Relaxed structures from a DFT study of a free-standing (101) film of 12 cation layers cut from non-polar orthorhombic (Pbcn) HfO2; indexed on a 4.9 × 5.7 × 5.2 Å cell, bare

They can include metastable forms, forms that only their symmetry keeps from distorting, and reference structures, such as a clean host or a free molecule. Many lattices were held, and may come from another functional. Learned potentials proposed many of the starting structures, and made any amorphous part.

A film (24 Hf and 48 O atoms), relaxed in r2SCAN+rVV10:
72
Lattice="5.7082 0 0 0 7.1478 0 0 0 34.3" pbc="T T F"
O 0.627 0.373 7.01
O 3.169 6.479 7.33
O 5.64 4.105 7.36
O 2.436 3.78 7.641
Hf 0.859 2.233 7.68
Hf 1.311 5.725 7.699
O 4.763 2.022 8.611
Hf 4.078 4.007 8.782
Hf 3.792 0.213 8.977
O 2.082 1.488 9.033
O 5.204 5.83 9.263
O 2.27 5.839 9.505
O 0.585 3.574 10.404
O 3.393 3.505 10.67
O 3.458 0.666 11.045
Hf 1.767 2.026 10.983
Hf 0.903 5.496 10.975
O 0.563 0.424 11.273
O 4.999 5.517 12.296
O 2.169 5.31 12.526
Hf 4.64 0.4 12.643
Hf 3.817 3.917 12.65
O 2.258 2.494 12.919
O 5.119 2.385 13.008
O 0.56 0.254 14.113
O 3.425 0.104 14.272
Hf 0.986 2.242 14.501
Hf 1.812 5.839 14.491
O 3.446 4.426 14.645
O 0.588 4.252 14.84
O 5.076 2.164 15.89
O 2.228 1.988 16.08
Hf 3.858 0.575 16.243
Hf 4.666 4.173 16.24
O 2.251 6.306 16.459
O 5.105 6.16 16.615
O 0.579 4.046 17.686
O 3.434 3.898 17.842
Hf 1.826 2.482 18.058
Hf 1.018 6.033 18.06
O 3.456 1.069 18.221
O 0.608 0.894 18.411
O 5.096 5.953 19.461
O 2.239 5.778 19.655
Hf 4.697 0.814 19.8
Hf 3.873 4.365 19.81
O 2.259 2.952 20.029
O 5.124 2.802 20.187
O 0.564 0.671 21.293
O 3.425 0.563 21.381
Hf 1.044 2.655 21.658
Hf 1.867 6.286 21.651
O 3.515 4.894 21.775
O 0.685 4.685 22.004
O 5.121 2.631 23.027
Hf 3.917 1.029 23.317
O 2.227 2.39 23.255
Hf 4.781 4.707 23.325
O 2.29 6.698 23.631
O 5.098 6.629 23.897
O 3.414 4.364 24.795
O 0.48 4.374 25.036
O 3.601 1.567 25.268
Hf 1.892 2.842 25.323
Hf 1.605 6.196 25.519
O 0.92 1.034 25.69
Hf 4.824 0.823 26.62
Hf 4.373 4.478 26.601
O 3.247 6.423 26.659
O 0.043 6.099 26.941
O 2.515 3.726 26.97
O 5.056 2.682 27.29

A film (24 Hf and 48 O atoms), relaxed in r2SCAN+rVV10:
72
Lattice="5.7082 0 0 0 7.1478 0 0 0 34.1" pbc="T T F"
O 2.412 0.003 6.989
O 5.542 6.996 7.101
O 0.364 3.596 7.259
Hf 0.878 1.568 7.41
O 3.057 4.39 7.543
Hf 1.288 5.46 7.589
Hf 3.789 0.036 8.589
O 4.976 1.717 8.637
O 2.261 1.727 8.782
Hf 4.393 3.696 8.819
O 5.147 5.595 9.147
O 2.116 6.022 9.312
O 0.557 3.553 10.317
O 3.383 3.51 10.563
O 3.499 0.616 10.754
Hf 1.814 1.99 10.77
Hf 0.903 5.498 10.851
O 0.581 0.42 11.124
O 4.992 5.516 12.144
Hf 4.598 0.401 12.419
O 2.172 5.296 12.381
Hf 3.817 3.913 12.543
O 2.264 2.443 12.724
O 5.092 2.361 12.854
O 0.53 0.235 13.939
O 3.405 0.082 14.081
Hf 0.981 2.211 14.311
Hf 1.776 5.833 14.338
O 3.413 4.4 14.51
O 0.565 4.224 14.646
O 5.081 2.14 15.722
O 2.224 1.965 15.895
Hf 3.86 0.551 16.047
Hf 4.671 4.144 16.079
O 2.245 6.295 16.291
O 5.109 6.136 16.434
O 0.585 4.024 17.51
O 3.433 3.877 17.672
Hf 1.831 2.455 17.875
Hf 1.015 6.013 17.893
O 3.461 1.047 18.033
O 0.61 0.873 18.243
O 5.09 5.931 19.284
O 2.236 5.758 19.485
Hf 4.691 0.795 19.621
Hf 3.866 4.343 19.641
O 2.256 2.927 19.852
O 5.118 2.781 20.015
O 0.557 0.65 21.12
O 3.42 0.542 21.205
Hf 1.04 2.634 21.482
Hf 1.862 6.268 21.48
O 3.51 4.873 21.604
O 0.681 4.666 21.829
O 5.117 2.613 22.853
Hf 3.915 1.011 23.14
O 2.223 2.37 23.082
Hf 4.779 4.689 23.152
O 2.288 6.679 23.458
O 5.093 6.611 23.725
O 3.409 4.351 24.621
O 0.478 4.348 24.863
O 3.606 1.55 25.092
Hf 1.894 2.818 25.15
Hf 1.619 6.165 25.349
O 0.932 1.006 25.517
Hf 4.834 0.797 26.438
Hf 4.382 4.454 26.425
O 3.259 6.402 26.488
O 2.519 3.709 26.794
O 0.053 6.073 26.766
O 5.064 2.657 27.111
